Relaxed crystal structures

V2O5 (P21/c), relaxed in r2SCAN+rVV10:
{"group": "P2_1/a", "cell": {"a": 5.579, "b": 6.93, "c": 4.013, "beta": 90.36}, "sites": [["V", "4e", 0.2739, 0.1169, 0.088], ["O", "4e", 0.2815, 0.1305, 0.4831], ["O", "4e", 0.6029, 0.1506, -0.0109], ["O", "2a", 0, 0, 0]]}

V2O5 (P1), no spin, relaxed in r2SCAN+rVV10:
{"group": "P1", "cell": {"a": 5.569, "b": 7.035, "c": 4.065, "alpha": 89.87, "beta": 90.01, "gamma": 84.63}, "sites": [["V", "1a", 0.2869, 0.1309, 0.088], ["V", "1a", 0.2108, 0.6972, 0.909], ["V", "1a", 0.7451, 0.9163, 0.891], ["V", "1a", 0.7515, 0.4148, 0.0829], ["O", "1a", 0.2916, 0.139, 0.4777], ["O", "1a", 0.2049, 0.697, 0.5177], ["O", "1a", 0.7447, 0.9128, 0.5017], ["O", "1a", 0.7508, 0.4099, 0.4724], ["O", "1a", 0.6146, 0.1739, 0.9906], ["O", "1a", 0.8775, 0.6564, -0.0146], ["O", "1a", 0.4442, 0.8698, 0.0099], ["O", "1a", 0.0557, 0.3105, 0.9863], ["O", "1a", 0.0489, -0.0386, -0.0055], ["O", "1a", 0.4419, 0.5208, 0.9997]]}

V2O5 (P2), no spin, relaxed in r2SCAN+rVV10:
{"group": "P2", "cell": {"a": 5.492, "b": 4.185, "c": 7.058, "beta": 95.61}, "sites": [["V", "2e", 0.5402, 0.09, 0.7829], ["V", "1a", 0, 0.882, 0], ["V", "1b", 0, 0.8873, 0.5], ["O", "2e", 0.5465, 0.4678, 0.7735], ["O", "1a", 0, 0.5049, 0], ["O", "1b", 0, 0.5095, 0.5], ["O", "2e", 0.8683, -0.0248, 0.741], ["O", "2e", 0.7, 0.0137, 0.0452], ["O", "2e", 0.3084, -0.0139, 0.6059]]}

V2O5 (C2), relaxed in r2SCAN+rVV10:
{"group": "I2", "cell": {"a": 14.91, "b": 3.607, "c": 14.93, "beta": 90.2}, "sites": [["V", "2a", 0, 0.06, 0], ["O", "2a", 0, 0.5028, 0], ["V", "2b", 0.5, 0.2628, 0], ["V", "4c", 0.2128, -0.027, 0.1111], ["V", "4c", 0.8902, -0.017, 0.2131], ["V", "4c", 0.1164, 0.0469, 0.3285], ["V", "4c", 0.6725, -0.0227, 0.1167], ["O", "4c", 0.1151, -0.0046, 0.0515], ["O", "4c", 0.9486, -0.0021, 0.1152], ["O", "4c", 0.1776, -0.003, 0.2162], ["O", "4c", 0.7841, 0.0208, 0.1785], ["O", "4c", 0.2826, -0.0122, 0.9808], ["O", "4c", 0.0187, 0.0384, 0.2828], ["O", "4c", 0.3509, 0.0118, 0.1598], ["O", "4c", 0.8405, 0.0106, 0.3517], ["O", "4c", 0.2548, 0.0048, 0.3931], ["O", "4c", 0.6064, 0.0177, 0.2548], ["O", "4c", 0.4475, 0.0112, 0.9193], ["O", "4c", 0.0818, 0.0099, 0.4473]]}

V2O5 (C2/m), relaxed in r2SCAN+rVV10:
{"group": "C2/m", "cell": {"a": 11.589, "b": 3.569, "c": 17.659, "beta": 99.71}, "sites": [["V", "4i", 0.9577, 0, 0.0899], ["V", "4i", 0.2496, 0, 0.0907], ["V", "4i", 0.0251, 0, 0.3477], ["V", "4i", 0.3142, 0, 0.3486], ["O", "4i", 0.4143, 0, 0.0702], ["O", "4i", 0.0945, 0, 0.0554], ["O", "4i", 0.7774, 0, 0.0655], ["O", "4i", 0.9887, 0, 0.1795], ["O", "4i", 0.2642, 0, 0.18], ["O", "4i", 0.1607, 0, 0.3121], ["O", "4i", 0.4805, 0, 0.3244], ["O", "4i", 0.8463, 0, 0.325], ["O", "4i", 0.0599, 0, 0.4368], ["O", "4i", 0.3251, 0, 0.4378]]}

V2O5 (Cm), relaxed in r2SCAN+rVV10:
{"group": "Cm", "cell": {"a": 11.638, "b": 3.567, "c": 17.236, "beta": 99.86}, "sites": [["V", "2a", 0.9581, 0, 0.0916], ["V", "2a", 0.2503, 0, 0.0934], ["V", "2a", 0.0219, 0, 0.3483], ["V", "2a", 0.3141, 0, 0.3484], ["V", "2a", 0.0879, 0, 0.6041], ["V", "2a", 0.3767, 0, 0.605], ["V", "2a", 0.0414, 0, 0.9088], ["V", "2a", 0.7524, 0, 0.9083], ["O", "2a", 0.4144, 0, 0.0731], ["O", "2a", 0.0959, 0, 0.0591], ["O", "2a", 0.7779, 0, 0.0689], ["O", "2a", 0.989, 0, 0.184], ["O", "2a", 0.2656, 0, 0.1855], ["O", "2a", 0.1603, 0, 0.3179], ["O", "2a", 0.4795, 0, 0.3241], ["O", "2a", 0.8441, 0, 0.3241], ["O", "2a", 0.0477, 0, 0.4407], ["O", "2a", 0.3349, 0, 0.4407], ["O", "2a", 0.2237, 0, 0.5698], ["O", "2a", 0.5435, 0, 0.5821], ["O", "2a", 0.9095, 0, 0.5826], ["O", "2a", 0.1233, 0, 0.696], ["O", "2a", 0.3879, 0, 0.6969], ["O", "2a", 0.587, 0, 0.928], ["O", "2a", 0.9072, 0, 0.9484], ["O", "2a", 0.2231, 0, 0.9344], ["O", "2a", 0.0014, 0, 0.8183], ["O", "2a", 0.7449, 0, 0.8176]]}

V2O5 (Cm), relaxed in r2SCAN+rVV10:
{"group": "Cm", "cell": {"a": 11.656, "b": 3.562, "c": 21.376, "beta": 97.94}, "sites": [["V", "2a", 0.9534, 0, 0.0732], ["V", "2a", 0.246, 0, 0.075], ["V", "2a", 0.0038, 0, 0.2765], ["V", "2a", 0.2955, 0, 0.2768], ["V", "2a", 0.055, 0, 0.4799], ["V", "2a", 0.3469, 0, 0.4798], ["V", "2a", 0.1087, 0, 0.6841], ["V", "2a", 0.3974, 0, 0.6849], ["V", "2a", 0.0464, 0, 0.9273], ["V", "2a", 0.7577, 0, 0.9272], ["O", "2a", 0.4108, 0, 0.0584], ["O", "2a", 0.0934, 0, 0.0484], ["O", "2a", 0.7742, 0, 0.0552], ["O", "2a", 0.9777, 0, 0.1475], ["O", "2a", 0.2583, 0, 0.149], ["O", "2a", 0.1436, 0, 0.2525], ["O", "2a", 0.4623, 0, 0.2576], ["O", "2a", 0.8272, 0, 0.2578], ["O", "2a", 0.026, 0, 0.3507], ["O", "2a", 0.3108, 0, 0.3509], ["O", "2a", 0.1947, 0, 0.4556], ["O", "2a", 0.5138, 0, 0.4609], ["O", "2a", 0.8786, 0, 0.4608], ["O", "2a", 0.0768, 0, 0.554], ["O", "2a", 0.3628, 0, 0.5539], ["O", "2a", 0.2464, 0, 0.6572], ["O", "2a", 0.5654, 0, 0.6667], ["O", "2a", 0.9314, 0, 0.6672], ["O", "2a", 0.1392, 0, 0.7579], ["O", "2a", 0.4043, 0, 0.7588], ["O", "2a", 0.5913, 0, 0.9428], ["O", "2a", 0.9106, 0, 0.9595], ["O", "2a", 0.227, 0, 0.9484], ["O", "2a", 0.0104, 0, 0.8549], ["O", "2a", 0.7551, 0, 0.8546]]}

V2O5 (Cmm2), no spin, relaxed in r2SCAN+rVV10:
{"group": "Cmm2", "cell": {"a": 11.818, "b": 3.545, "c": 4.06}, "sites": [["V", "4d", 0.1456, 0, 0.095], ["O", "2a", 0, 0, 0.9932], ["O", "4d", 0.3174, 0, 0.0066], ["O", "4d", 0.1454, 0, 0.4854]]}
